Relaxed structures from a DFT study of these cases:
- a Si dangling bond (backed by two N and one O) with added OH near the interface of Si4O5N2 on Si(001)
- a Si dangling bond (backed by two N and one O) near the interface of Si4O5N2 on Si(001)

They can include metastable forms and reference structures, such as a clean host or a free molecule. Learned potentials proposed many of the starting structures, and made any amorphous part.

A periodic cell (H6N22O55Si154), relaxed in r2SCAN:
237
Lattice="11.5491 0 0 0 11.5491 0 -0.5436 -0.5228 28.8671" pbc="T T T"
O 10.935 7.287 0.158
O 0.42 11.347 0.309
O 3.327 11.324 0.334
Si 10.326 11.413 0.504
Si 9.321 3.838 0.554
O 5.169 6.02 0.597
Si 4.969 11.246 0.638
Si 2.2 3.558 0.655
Si 4.593 7.531 0.661
Si 5.195 3.276 0.831
Si 9.493 7.443 1.002
Si 2.29 7.587 1.006
Si 1.869 11.35 1.127
Si 9.576 1.787 1.806
O 5.554 8.059 1.868
Si 5.485 5.228 2.04
Si 1.806 5.527 2.019
Si 9.569 9.575 1.959
Si 5.496 1.454 2.143
Si 1.851 1.827 2.235
Si 9.407 5.508 2.219
Si 5.545 9.656 2.299
Si 1.834 9.417 2.377
Si 7.597 1.719 3.261
Si 11.364 1.857 3.41
Si 7.411 5.595 3.407
Si 11.421 5.559 3.429
Si 7.632 9.646 3.389
Si 3.66 5.559 3.505
Si 11.353 9.452 3.512
Si 3.706 1.723 3.636
Si 3.697 9.564 3.746
Si 7.506 3.647 4.732
Si 7.508 7.602 4.699
Si 7.59 -0.069 4.815
Si 11.363 7.497 4.813
Si 11.369 11.446 4.781
Si 3.703 3.686 4.916
Si 11.386 3.701 4.858
Si 3.703 7.509 4.875
Si 3.642 11.447 5.055
Si 9.412 7.53 6.134
Si 9.482 -0.108 6.19
Si 1.75 3.682 6.238
Si 5.649 3.672 6.212
Si 9.421 3.699 6.161
Si 1.739 7.532 6.189
Si 5.647 7.552 6.179
Si 5.662 11.424 6.218
Si 1.668 11.435 6.257
Si 5.649 5.625 7.55
Si 9.419 5.628 7.538
Si 1.707 9.473 7.536
Si 5.617 9.479 7.546
Si 9.444 9.477 7.506
Si 1.722 1.781 7.614
Si 5.625 1.766 7.589
Si 9.455 1.792 7.568
Si 1.743 5.627 7.579
Si 3.678 1.754 8.919
Si 7.534 1.76 8.938
Si 3.697 5.633 8.914
Si 7.532 5.631 8.945
Si 11.351 5.632 8.926
Si 3.648 9.495 8.869
Si 7.536 9.49 8.904
Si 11.352 9.485 8.903
Si 11.361 1.781 8.959
Si -0.184 -0.16 10.31
Si 3.653 -0.167 10.281
Si 7.516 -0.158 10.313
Si -0.184 3.698 10.295
Si 3.678 3.679 10.259
Si 7.514 3.683 10.27
Si -0.183 7.588 10.272
Si 3.655 7.596 10.253
Si 7.525 7.585 10.274
Si 9.425 3.647 11.615
Si 1.762 3.663 11.634
Si 5.592 3.688 11.626
Si 9.45 7.609 11.626
Si 5.579 7.662 11.607
Si 1.754 -0.168 11.683
Si 5.559 -0.157 11.657
Si 9.444 -0.152 11.678
Si 1.738 7.562 11.651
Si 9.461 5.617 12.839
Si 5.532 5.698 12.846
Si 5.553 1.761 13.011
Si 1.74 5.592 12.961
Si 1.73 1.759 13.056
Si 9.424 1.764 13.052
Si 1.791 9.466 13.076
Si 5.606 9.527 13.106
Si 9.43 9.499 13.07
Si 7.504 5.771 14.054
Si -0.237 5.442 14.244
Si 3.684 5.684 14.299
Si -0.206 1.714 14.435
Si 7.463 1.728 14.386
Si 3.662 1.817 14.427
Si -0.17 9.422 14.388
Si 3.702 9.465 14.521
Si 7.54 9.629 14.517
Si 7.303 3.856 15.303
Si -0.154 7.37 15.52
Si 7.509 7.553 15.594
Si 3.59 3.816 15.729
Si -0.215 -0.236 15.798
Si 3.73 -0.094 15.809
Si 11.245 3.616 15.832
Si 3.721 7.482 15.868
Si 7.596 -0.01 16.064
Si 9.028 3.857 16.782
Si 5.588 4.452 16.804
Si 9.463 7.09 16.78
Si 1.663 6.889 16.905
Si 1.727 0.183 16.986
H 1.707 1.681 17.026
Si 1.67 4.39 17.02
Si 5.761 6.805 16.956
Si 5.558 -0.036 17.33
N 9.259 5.436 17.419
Si 9.656 -0.043 17.476
O 8.268 2.779 17.845
O 1.348 7.839 18.216
O 5.336 10.114 18.222
O 5.986 3.96 18.354
N 9.745 7.643 18.42
O 10.223 1.112 18.533
N 5.619 1.338 18.459
O 1.95 3.732 18.507
O 6.267 6.982 18.514
O 9.446 10.242 18.473
Si 6.848 2.613 18.647
Si 9.673 6.014 18.953
Si 1.814 -0.075 19.305
Si 9.361 8.942 19.434
O 11.108 5.448 19.453
N 3.518 -0.107 19.617
O 3.389 8.664 19.555
Si 4.398 9.938 19.563
Si 1.781 8.372 19.672
Si 4.495 1.315 19.816
N 1.024 1.503 19.927
Si 7.115 7.071 19.898
Si 10.835 1.321 20.037
Si 1.911 3.079 19.983
N 7.772 8.679 20.027
N 1.151 9.988 20.024
N 8.463 5.929 20.133
O 7.285 2.355 20.176
N 3.476 2.578 20.53
O 1.33 7.109 20.671
O 7.486 -0.275 20.836
Si 0.422 5.71 20.81
O 10.348 9.031 20.773
O 5.377 9.696 20.825
O 10.624 0 20.938
O 10.084 2.485 20.885
O 1.31 4.307 20.947
H 6.121 6.84 20.946
Si 6.981 9.753 21.087
Si -0.105 10.179 21.195
Si 6.95 1.199 21.294
N 5.257 1.131 21.401
H 1.761 1.059 21.485
Si 9.001 5.646 21.738
N 10.738 5.865 22.028
Si 3.787 1.725 22.101
O 2.372 0.91 22.233
O 8.608 4.158 22.236
Si 9.211 2.663 22.272
O 7.934 1.668 22.491
O 8.098 6.706 22.563
O 7.3 9.28 22.617
O 0.555 10.314 22.676
Si 7.233 7.824 23.332
O 5.65 7.422 23.384
O 10.168 2.426 23.542
O 4.034 2.017 23.686
Si 10.966 6.158 23.717
H 1.186 4.647 23.768
O 10.821 7.742 24.064
Si 1.083 10.886 24.146
H 7.085 4.377 24.346
N 0.868 5.449 24.298
O 3.249 8.099 24.353
O 2.601 -0.156 24.497
O 9.65 5.535 24.456
O 0.123 0.565 24.573
Si 4.724 7.516 24.708
Si 10.541 1.657 24.914
N 7.851 7.754 24.929
Si 3.636 1.015 24.95
N 0.905 9.484 25.127
N 7.118 4.955 25.174
Si 8.394 6.088 25.322
Si 10.936 8.755 25.335
O 4.612 6.032 25.395
O 9.816 9.911 25.423
O 4.987 0.285 25.457
O 9.274 0.914 25.601
Si 2.215 8.502 25.559
N 5.402 8.627 25.836
O -0.483 2.785 25.939
Si 1.36 5.538 25.956
Si 7.084 8.837 26.049
N 7.312 10.556 26.045
O 3.063 1.936 26.155
Si 5.747 5.144 26.179
O 1.82 7.064 26.204
Si 8.943 11.014 26.243
O 2.486 4.455 26.384
Si 5.982 -0.076 26.691
O 10.901 7.909 26.711
O 2.974 9.35 26.697
N 5.114 3.671 26.806
N 8.885 6.154 26.946
Si 3.418 3.282 27.017
N 0.016 5.246 27.004
Si 4.48 9.102 27.191
O 6.542 1.301 27.348
Si -0.382 3.602 27.326
O 6.311 6.033 27.426
Si 10.477 6.508 27.419
O 7.478 8.38 27.565
O 9.266 11.01 27.836
Si 6.091 2.756 27.947
N 5.129 10.539 27.902
Si 7.645 6.793 27.955
O 0.717 2.826 28.211
O 4.429 7.891 28.244
O 9.869 3.55 28.255
O 7.421 3.478 28.519
H 1.227 7.309 28.518
N 3.193 2.991 28.734

A periodic cell (H6N22O55Si154), relaxed in r2SCAN:
237
Lattice="11.5491 0 0 0 11.5491 0 -0.5436 -0.5228 28.8671" pbc="T T T"
O 10.911 7.276 0.163
O 3.308 11.334 0.329
O 0.399 11.357 0.302
Si 10.304 11.421 0.5
Si 9.302 3.841 0.567
O 5.165 6.029 0.6
Si 4.95 11.258 0.626
Si 2.195 3.567 0.67
Si 4.582 7.538 0.658
Si 5.196 3.288 0.839
Si 9.468 7.447 1.002
Si 2.279 7.59 1.01
Si 1.849 11.358 1.122
Si 9.562 1.79 1.812
O 5.547 8.073 1.859
Si 5.48 5.24 2.045
Si 1.795 5.534 2.029
Si 9.557 9.58 1.957
Si 5.487 1.458 2.141
Si 1.839 1.83 2.24
Si 9.386 5.515 2.226
Si 5.536 9.669 2.29
Si 1.822 9.425 2.374
Si 7.586 1.721 3.265
Si 11.353 1.86 3.413
Si 7.399 5.603 3.419
Si 11.406 5.564 3.431
Si 7.621 9.653 3.387
Si 3.653 5.565 3.509
Si 11.343 9.456 3.511
Si 3.699 1.725 3.635
Si 3.689 9.572 3.74
Si 7.499 3.649 4.736
Si 7.503 7.611 4.703
Si 7.585 -0.067 4.818
Si 11.357 7.503 4.813
Si 11.364 11.448 4.782
Si 3.7 3.689 4.916
Si 11.379 3.705 4.859
Si 3.7 7.518 4.874
Si 3.641 11.45 5.056
Si 9.409 7.535 6.136
Si 9.479 -0.106 6.193
Si 1.747 3.684 6.236
Si 5.645 3.673 6.216
Si 9.416 3.701 6.164
Si 1.737 7.536 6.186
Si 5.644 7.557 6.182
Si 5.66 11.426 6.221
Si 1.666 -0.113 6.255
Si 5.65 5.628 7.55
Si 9.42 5.631 7.538
Si 1.709 9.476 7.535
Si 9.445 9.479 7.51
Si 1.724 1.783 7.612
Si 5.627 1.767 7.592
Si 9.456 1.794 7.57
Si 1.746 5.63 7.576
Si 5.62 9.482 7.551
Si 3.681 1.754 8.919
Si 7.538 1.76 8.942
Si 3.699 5.635 8.912
Si 7.534 5.632 8.946
Si 11.355 5.634 8.923
Si 3.65 9.496 8.869
Si 7.54 9.49 8.909
Si 11.358 9.486 8.903
Si 11.365 1.781 8.958
Si -0.173 -0.16 10.31
Si 3.661 -0.167 10.281
Si 7.526 -0.159 10.318
Si -0.174 3.699 10.291
Si 3.686 3.679 10.257
Si 7.523 3.684 10.272
Si -0.173 7.587 10.271
Si 3.662 7.597 10.252
Si 7.534 7.582 10.278
Si 9.438 3.648 11.613
Si 1.772 3.662 11.631
Si 5.599 3.689 11.626
Si 9.464 7.605 11.627
Si 5.585 7.66 11.606
Si 1.765 -0.17 11.684
Si 5.566 -0.159 11.659
Si 9.457 -0.154 11.681
Si 1.748 7.56 11.652
Si 9.482 5.614 12.843
Si 5.539 5.698 12.847
Si 5.565 1.761 13.011
Si 9.444 1.765 13.05
Si 1.756 5.588 12.961
Si 1.745 1.758 13.053
Si 1.804 9.463 13.077
Si 5.617 9.523 13.107
Si 9.448 9.494 13.072
Si 7.517 5.777 14.043
Si -0.212 5.434 14.25
Si 3.695 5.675 14.308
Si -0.185 1.712 14.436
Si 7.483 1.729 14.375
Si 3.674 1.818 14.428
Si -0.153 9.416 14.395
Si 3.715 9.457 14.522
Si 7.557 9.624 14.513
Si 7.33 3.86 15.285
Si -0.125 7.36 15.525
Si 7.531 7.549 15.593
Si 3.613 3.809 15.744
Si -0.196 -0.237 15.799
Si 3.738 -0.098 15.801
Si -0.259 3.61 15.842
Si 3.734 7.473 15.875
Si 7.624 -0.01 16.049
Si 9.068 3.854 16.749
Si 5.624 4.443 16.8
Si 9.489 7.079 16.776
Si 5.78 6.796 16.948
Si 1.682 6.876 16.928
Si 1.743 0.171 16.995
H 1.727 1.669 17.03
Si 1.712 4.366 17.075
Si 5.583 -0.036 17.294
N 9.286 5.423 17.412
Si 9.676 -0.045 17.478
O 8.301 2.756 17.78
O 1.354 7.845 18.224
O 5.376 10.091 18.164
O 6.037 3.946 18.348
N 5.651 1.333 18.436
N 9.78 7.625 18.415
O 10.224 1.105 18.544
O 6.279 6.973 18.508
O 9.476 10.221 18.454
Si 6.901 2.594 18.61
O 2.017 3.704 18.558
Si 9.702 5.998 18.948
Si 1.831 -0.064 19.32
Si 9.395 8.928 19.422
O 11.132 5.428 19.459
O 3.419 8.645 19.532
Si 4.44 9.91 19.498
N 3.564 -0.132 19.573
Si 1.807 8.361 19.682
Si 4.542 1.301 19.8
N 1.04 1.478 19.914
Si 7.138 7.055 19.885
Si 10.868 1.311 20.04
Si 1.925 3.02 20.034
N 7.805 8.656 20.011
O 7.403 2.313 20.114
N 8.483 5.916 20.121
N 1.204 9.984 20.066
N 3.472 2.48 20.599
O 1.36 7.086 20.673
O 7.565 -0.312 20.799
Si 0.442 5.686 20.82
O 10.383 9.019 20.758
O 5.412 9.699 20.774
O 10.626 -0.014 20.928
O 10.151 2.491 20.9
H 6.141 6.831 20.933
O 1.321 4.277 20.973
Si 7.015 9.735 21.059
Si 7.056 1.173 21.237
Si -0.089 10.18 21.201
N 5.376 1.137 21.355
H 3.009 -0.363 21.494
Si 9.006 5.642 21.731
N 10.744 5.861 22.03
Si 3.889 1.569 22.097
O 2.871 0.294 22.18
O 8.611 4.151 22.213
Si 9.253 2.673 22.265
O 8.006 1.639 22.458
O 8.086 6.692 22.555
O 7.297 9.265 22.596
O 0.536 10.308 22.698
Si 7.215 7.813 23.319
O 5.626 7.431 23.372
O 10.164 2.48 23.573
O 3.872 2.026 23.656
Si 10.951 6.154 23.722
H 1.221 4.693 23.755
O 10.784 7.737 24.074
Si 1.009 10.877 24.183
H 7.06 4.38 24.34
N 0.853 5.454 24.311
O 3.215 8.102 24.353
O 9.632 5.527 24.455
O 2.477 -0.102 24.599
O 0.023 0.545 24.564
Si 4.696 7.522 24.697
Si 10.488 1.67 24.931
N 7.825 7.751 24.92
Si 3.563 1.037 24.965
N 0.859 9.472 25.149
N 7.096 4.957 25.168
Si 8.374 6.086 25.318
Si 10.89 8.746 25.348
O 4.936 0.309 25.427
O 4.59 6.037 25.383
O 9.776 9.911 25.435
O 9.211 0.93 25.602
Si 2.183 8.503 25.565
N 5.373 8.632 25.825
O 11.037 2.764 25.977
Si 1.34 5.545 25.968
Si 7.056 8.841 26.036
N 7.271 10.564 26.028
O 3.042 1.972 26.176
Si 5.726 5.155 26.173
O 1.795 7.072 26.222
Si 8.9 11.023 26.242
O 2.476 4.481 26.41
Si 5.938 -0.064 26.662
O 10.864 7.905 26.724
O 2.948 9.358 26.691
N 5.098 3.688 26.811
N 8.859 6.15 26.944
Si 3.406 3.309 27.039
N -0.006 5.244 27.007
Si 4.454 9.109 27.182
O 6.502 1.31 27.321
Si -0.393 3.602 27.347
O 6.287 6.05 27.417
Si 10.449 6.499 27.425
O 7.46 8.39 27.552
O 9.23 11.02 27.835
Si 6.078 2.764 27.941
Si 7.623 6.803 27.948
N 5.098 10.553 27.883
O 0.721 2.835 28.22
O 4.406 7.9 28.239
O 9.873 3.566 28.295
O 7.421 3.469 28.501
H 1.207 7.308 28.525
N 3.19 3.009 28.753

A periodic cell (H6N22O55Si154), relaxed in r2SCAN:
237
Lattice="11.5491 0 0 0 11.5491 0 -0.5436 -0.5228 28.8671" pbc="T T T"
O 10.892 7.272 0.174
O 0.384 11.35 0.303
O 3.293 11.326 0.33
Si 10.289 11.416 0.503
Si 9.283 3.84 0.581
O 5.141 6.02 0.599
Si 4.935 11.249 0.635
Si 2.184 3.552 0.656
Si 4.561 7.53 0.661
Si 5.187 3.28 0.832
Si 9.447 7.44 1.011
Si 2.26 7.585 1.017
Si 1.834 11.35 1.125
Si 9.547 1.785 1.818
O 5.536 8.066 1.853
Si 5.459 5.232 2.045
Si 1.778 5.522 2.022
Si 9.538 9.576 1.961
Si 5.475 1.455 2.141
Si 1.825 1.825 2.236
Si 9.358 5.512 2.24
Si 5.52 9.66 2.295
Si 1.806 9.42 2.381
Si 7.572 1.718 3.27
Si 11.34 1.859 3.416
Si 7.373 5.602 3.428
Si 11.389 5.558 3.43
Si 7.604 9.651 3.394
Si 3.634 5.558 3.509
Si 11.325 9.454 3.515
Si 3.685 1.724 3.634
Si 3.674 9.566 3.745
Si 7.483 3.647 4.742
Si 7.485 7.61 4.71
Si 7.571 -0.068 4.824
Si 11.343 7.498 4.814
Si 11.35 11.447 4.785
Si 3.686 3.685 4.919
Si 11.366 3.703 4.863
Si 3.685 7.512 4.876
Si 3.629 11.448 5.056
Si 9.395 7.533 6.14
Si 9.466 -0.105 6.197
Si 1.734 3.684 6.24
Si 5.63 3.672 6.221
Si 9.403 3.701 6.167
Si 1.723 7.535 6.189
Si 5.627 7.557 6.188
Si 5.646 11.427 6.226
Si 1.655 -0.112 6.257
Si 9.408 5.631 7.544
Si 1.698 9.477 7.538
Si 9.434 9.48 7.513
Si 1.713 1.783 7.616
Si 5.615 1.768 7.598
Si 9.444 1.794 7.575
Si 1.734 5.63 7.58
Si 5.638 5.628 7.555
Si 5.606 9.483 7.556
Si 3.669 1.757 8.925
Si 7.526 1.764 8.947
Si 3.687 5.637 8.918
Si 11.345 5.636 8.928
Si 3.638 9.5 8.874
Si 7.528 9.494 8.912
Si 11.348 9.489 8.907
Si 11.355 1.784 8.963
Si 7.523 5.634 8.952
Si -0.182 -0.157 10.314
Si 3.651 -0.163 10.287
Si 7.516 -0.155 10.323
Si -0.182 3.702 10.297
Si 3.676 3.683 10.264
Si 7.513 3.687 10.28
Si -0.181 7.591 10.274
Si 3.652 7.601 10.256
Si 7.524 7.587 10.282
Si 1.763 3.666 11.639
Si 5.589 3.692 11.634
Si 9.43 3.653 11.619
Si 9.456 7.612 11.63
Si 5.576 7.667 11.611
Si 1.756 -0.164 11.69
Si 5.558 -0.153 11.665
Si 9.449 -0.148 11.684
Si 1.74 7.567 11.657
Si 9.476 5.622 12.846
Si 5.532 5.705 12.852
Si 5.555 1.766 13.021
Si 1.751 5.595 12.966
Si 1.74 1.763 13.063
Si 9.44 1.771 13.055
Si 1.798 9.469 13.083
Si 5.609 9.53 13.113
Si 9.443 9.5 13.074
Si 7.511 5.786 14.047
Si -0.218 5.448 14.253
Si 3.689 5.683 14.314
Si -0.19 1.718 14.444
Si 7.478 1.737 14.379
Si 3.667 1.817 14.443
Si -0.16 9.43 14.4
Si 3.708 9.469 14.53
Si 7.552 9.633 14.514
Si 7.329 3.869 15.29
Si -0.13 7.376 15.529
Si 7.526 7.56 15.596
Si 3.612 3.816 15.75
Si -0.193 -0.228 15.811
Si 3.721 -0.095 15.826
Si -0.261 3.622 15.84
Si 3.728 7.485 15.879
Si 7.622 -0.003 16.048
Si 9.072 3.871 16.749
Si 5.623 4.453 16.805
Si 9.485 7.096 16.781
Si 1.677 6.895 16.934
Si 1.731 0.167 17.04
Si 5.776 6.807 16.952
H 1.723 1.667 17.05
Si 1.706 4.387 17.068
Si 5.587 -0.036 17.297
N 9.288 5.439 17.414
Si 9.672 -0.036 17.48
O 8.315 2.775 17.785
O 1.352 7.856 18.237
O 5.417 10.094 18.178
N 5.672 1.35 18.42
O 6.046 3.961 18.353
N 9.772 7.641 18.423
O 10.222 1.116 18.544
O 6.279 6.981 18.511
O 9.464 10.237 18.464
Si 6.912 2.609 18.608
O 2.001 3.737 18.555
Si 9.701 6.013 18.951
Si 1.854 -0.047 19.383
Si 9.386 8.943 19.43
N 3.59 -0.102 19.487
O 11.132 5.448 19.465
O 3.421 8.671 19.526
Si 4.444 9.938 19.497
Si 1.812 8.381 19.691
Si 4.547 1.312 19.768
N 1.038 1.51 19.917
Si 7.134 7.063 19.889
Si 10.87 1.329 20.036
Si 1.919 3.045 20.025
N 7.799 8.664 20.024
O 7.405 2.325 20.116
N 8.482 5.924 20.126
N 1.209 9.993 20.096
N 3.478 2.511 20.568
O 1.363 7.105 20.684
O 7.561 -0.304 20.813
Si 0.445 5.706 20.823
O 10.374 9.038 20.769
O 5.401 9.716 20.787
O 10.632 0.006 20.931
O 10.143 2.504 20.896
H 6.138 6.835 20.937
O 1.325 4.299 20.978
Si 7.004 9.745 21.067
Si 7.047 1.184 21.235
Si -0.095 10.196 21.208
N 5.365 1.145 21.338
Si 9.006 5.648 21.734
O 2.759 0.406 21.962
Si 3.875 1.603 22.05
N 10.743 5.874 22.035
O 8.62 4.158 22.228
Si 9.248 2.674 22.262
H 2.92 -0.345 22.538
O 7.991 1.654 22.46
O 8.083 6.694 22.562
O 7.284 9.269 22.606
O 0.504 10.338 22.725
Si 7.208 7.814 23.321
O 5.617 7.429 23.375
O 3.92 1.988 23.633
O 10.169 2.448 23.564
Si 10.946 6.158 23.726
H 1.232 4.713 23.751
O 10.786 7.74 24.089
Si 0.965 10.88 24.215
H 7.055 4.38 24.333
N 0.846 5.456 24.319
O 3.204 8.103 24.354
O 2.498 -0.122 24.458
O 9.629 5.531 24.462
O 0.044 0.568 24.66
Si 4.686 7.515 24.698
Si 3.565 1.026 24.939
Si 10.462 1.679 24.95
N 7.816 7.747 24.924
N 7.088 4.952 25.166
N 0.848 9.478 25.175
Si 8.366 6.082 25.32
O 4.907 0.27 25.434
O 4.578 6.028 25.378
Si 10.877 8.744 25.365
O 9.768 9.914 25.438
O 9.182 0.923 25.595
Si 2.176 8.501 25.572
N 5.361 8.621 25.83
O 10.964 2.794 25.991
Si 1.331 5.544 25.975
Si 7.044 8.829 26.041
N 7.256 10.551 26.032
O 3.014 1.957 26.136
Si 5.714 5.144 26.167
O 1.792 7.071 26.231
Si 8.882 11.019 26.246
O 2.463 4.469 26.403
Si 5.922 -0.082 26.669
O 10.85 7.908 26.742
O 2.943 9.371 26.684
N 5.084 3.67 26.796
N 8.848 6.145 26.948
Si 3.39 3.289 27.023
N -0.011 5.252 27.019
Si 4.444 9.099 27.188
O 6.48 1.298 27.312
Si -0.41 3.615 27.363
O 6.273 6.033 27.416
Si 10.436 6.499 27.437
O 7.441 8.377 27.557
O 9.215 11.022 27.837
Si 6.069 2.755 27.933
N 5.089 10.538 27.893
Si 7.607 6.789 27.952
O 0.717 2.824 28.197
O 4.377 7.884 28.233
O 9.887 3.601 28.352
O 7.426 3.449 28.475
H 1.191 7.309 28.532
N 3.181 2.984 28.736

A periodic cell (H6N22O55Si154), relaxed in HSE06:
237
Lattice="11.5491 0 0 0 11.5491 0 -0.5436 -0.5228 28.8671" pbc="T T T"
O 10.903 7.26 0.169
O 3.297 11.319 0.346
O 0.388 11.351 0.327
Si 10.296 11.415 0.523
Si 9.293 3.827 0.584
O 5.15 6.026 0.617
Si 4.937 11.245 0.639
Si 2.194 3.558 0.663
Si 4.571 7.534 0.683
Si 5.181 3.287 0.834
Si 9.463 7.436 1.004
Si 2.27 7.581 1.042
Si 1.84 11.349 1.139
Si 9.561 1.784 1.835
O 5.546 8.07 1.87
Si 1.794 5.518 2.043
Si 9.552 9.569 1.97
Si 5.479 1.457 2.14
Si 5.463 5.234 2.056
Si 1.84 1.828 2.244
Si 9.371 5.509 2.237
Si 5.528 9.662 2.306
Si 1.814 9.421 2.396
Si 7.579 1.718 3.272
Si 11.355 1.86 3.425
Si 7.386 5.598 3.431
Si 11.398 5.555 3.437
Si 7.617 9.649 3.398
Si 3.645 5.56 3.523
Si 11.334 9.452 3.527
Si 3.698 1.724 3.641
Si 3.684 9.568 3.755
Si 7.495 3.644 4.745
Si 7.497 7.608 4.712
Si 7.582 -0.068 4.825
Si 11.354 7.495 4.821
Si 11.363 11.448 4.79
Si 3.7 3.685 4.927
Si 11.377 3.703 4.87
Si 3.697 7.514 4.885
Si 3.641 11.451 5.063
Si 9.405 7.532 6.143
Si 9.478 -0.103 6.198
Si 1.746 3.685 6.244
Si 5.645 3.672 6.226
Si 9.413 3.7 6.17
Si 1.734 7.535 6.193
Si 5.641 7.558 6.191
Si 5.66 11.428 6.228
Si 1.665 -0.111 6.26
Si 9.42 5.631 7.545
Si 1.71 9.477 7.538
Si 9.446 9.481 7.512
Si 1.724 1.784 7.618
Si 5.629 1.767 7.6
Si 9.456 1.795 7.576
Si 1.747 5.631 7.582
Si 5.65 5.629 7.556
Si 5.62 9.484 7.556
Si 3.682 1.757 8.923
Si 7.54 1.764 8.947
Si 3.701 5.639 8.918
Si 11.357 5.637 8.927
Si 3.651 9.502 8.871
Si 7.542 9.495 8.911
Si 11.36 9.491 8.904
Si 11.367 1.785 8.962
Si 7.535 5.635 8.952
Si -0.169 -0.156 10.312
Si 3.664 -0.163 10.285
Si 7.53 -0.154 10.321
Si -0.169 3.704 10.293
Si 3.689 3.684 10.259
Si 7.526 3.688 10.276
Si -0.168 7.593 10.27
Si 3.664 7.604 10.252
Si 7.537 7.589 10.279
Si 1.777 3.669 11.633
Si 5.603 3.692 11.626
Si 9.444 3.655 11.613
Si 9.47 7.617 11.624
Si 5.588 7.671 11.605
Si 1.769 -0.163 11.686
Si 5.571 -0.152 11.661
Si 9.463 -0.146 11.681
Si 1.753 7.57 11.652
Si 9.491 5.625 12.836
Si 5.545 5.705 12.838
Si 5.569 1.768 13.014
Si 9.454 1.774 13.048
Si 1.765 5.599 12.957
Si 1.754 1.767 13.055
Si 1.81 9.471 13.078
Si 5.622 9.532 13.108
Si 9.456 9.503 13.07
Si 7.524 5.789 14.028
Si -0.203 5.454 14.243
Si 3.706 5.684 14.3
Si -0.176 1.724 14.434
Si 7.492 1.739 14.37
Si 3.68 1.819 14.433
Si -0.147 9.434 14.394
Si 3.721 9.469 14.522
Si 7.564 9.636 14.508
Si 7.345 3.875 15.274
Si -0.116 7.378 15.524
Si 7.541 7.555 15.578
Si 3.626 3.82 15.734
Si -0.181 -0.219 15.8
Si 3.729 -0.092 15.814
Si -0.248 3.632 15.825
Si 3.749 7.48 15.863
Si 7.63 0.001 16.039
Si 9.084 3.878 16.736
Si 5.639 4.455 16.785
Si 9.495 7.091 16.769
Si 5.797 6.806 16.94
Si 1.699 6.893 16.917
Si 1.742 0.186 17.026
H 1.733 1.687 17.014
Si 1.721 4.391 17.049
Si 5.59 -0.027 17.288
N 9.305 5.441 17.411
Si 9.682 -0.029 17.469
O 8.32 2.774 17.758
O 1.39 7.848 18.226
O 5.421 10.107 18.169
O 6.057 3.958 18.328
N 5.677 1.359 18.402
N 9.769 7.647 18.405
O 9.471 10.239 18.441
O 10.231 1.114 18.539
O 2.007 3.745 18.538
O 6.305 6.986 18.495
Si 6.922 2.608 18.585
Si 9.709 6.025 18.946
Si 1.867 -0.035 19.369
Si 9.396 8.952 19.414
N 3.601 -0.088 19.469
O 11.138 5.47 19.465
O 3.439 8.685 19.523
Si 4.455 9.954 19.489
Si 1.834 8.386 19.677
Si 4.556 1.327 19.751
N 1.049 1.52 19.898
Si 7.152 7.077 19.877
Si 10.885 1.328 20.027
Si 1.928 3.057 20.007
N 7.813 8.678 20.016
O 7.42 2.318 20.088
N 8.496 5.941 20.124
N 1.227 9.999 20.074
N 3.486 2.521 20.55
O 1.379 7.117 20.674
O 10.394 9.047 20.741
O 7.569 -0.297 20.828
Si 0.458 5.723 20.815
O 5.414 9.732 20.774
O 10.661 0.005 20.918
O 10.158 2.49 20.903
H 6.149 6.853 20.921
O 1.335 4.313 20.958
Si 7.013 9.751 21.063
Si 7.053 1.195 21.218
Si -0.072 10.195 21.189
N 5.373 1.167 21.313
Si 9.022 5.66 21.73
O 2.774 0.42 21.942
Si 3.885 1.614 22.031
N 10.758 5.894 22.031
O 8.653 4.164 22.213
Si 9.258 2.673 22.26
O 7.984 1.677 22.446
H 2.888 -0.283 22.582
O 8.083 6.691 22.559
O 7.282 9.26 22.597
O 0.521 10.331 22.711
Si 7.207 7.81 23.315
O 5.619 7.426 23.377
O 3.939 1.978 23.618
O 10.157 2.432 23.574
H 1.253 4.739 23.734
Si 10.952 6.165 23.725
O 10.79 7.742 24.102
Si 0.97 10.87 24.203
H 7.066 4.376 24.341
N 0.844 5.455 24.319
O 2.499 -0.112 24.437
O 9.63 5.539 24.448
O 3.214 8.088 24.361
O 0.039 0.549 24.646
Si 4.697 7.508 24.704
Si 3.577 1.025 24.926
N 7.812 7.747 24.919
Si 10.465 1.661 24.953
N 7.101 4.951 25.169
N 0.862 9.471 25.168
Si 8.373 6.089 25.312
O 4.905 0.255 25.432
O 4.599 6.023 25.384
Si 10.891 8.74 25.378
O 9.775 9.898 25.474
O 9.195 0.905 25.612
Si 2.184 8.486 25.573
N 5.364 8.615 25.839
O 10.98 2.768 25.997
Si 1.334 5.534 25.971
Si 7.046 8.825 26.043
N 7.26 10.547 26.045
O 3.038 1.962 26.122
Si 5.732 5.142 26.173
O 1.797 7.058 26.23
Si 8.888 11.008 26.27
O 2.468 4.462 26.394
Si 5.916 -0.091 26.671
O 10.88 7.898 26.749
O 2.948 9.351 26.688
N 5.095 3.673 26.803
N 8.864 6.154 26.936
Si 3.401 3.29 27.018
N -0.009 5.237 27.012
Si 4.447 9.09 27.197
O 6.46 1.292 27.313
Si -0.409 3.602 27.363
O 6.295 6.023 27.424
Si 10.45 6.491 27.434
O 7.448 8.371 27.554
Si 6.066 2.748 27.94
Si 7.626 6.789 27.945
N 5.086 10.531 27.897
O 9.214 11.018 27.861
O 0.71 2.83 28.22
O 9.877 3.586 28.335
O 4.38 7.888 28.255
O 7.424 3.418 28.5
H 1.207 7.29 28.552
N 3.183 2.99 28.73
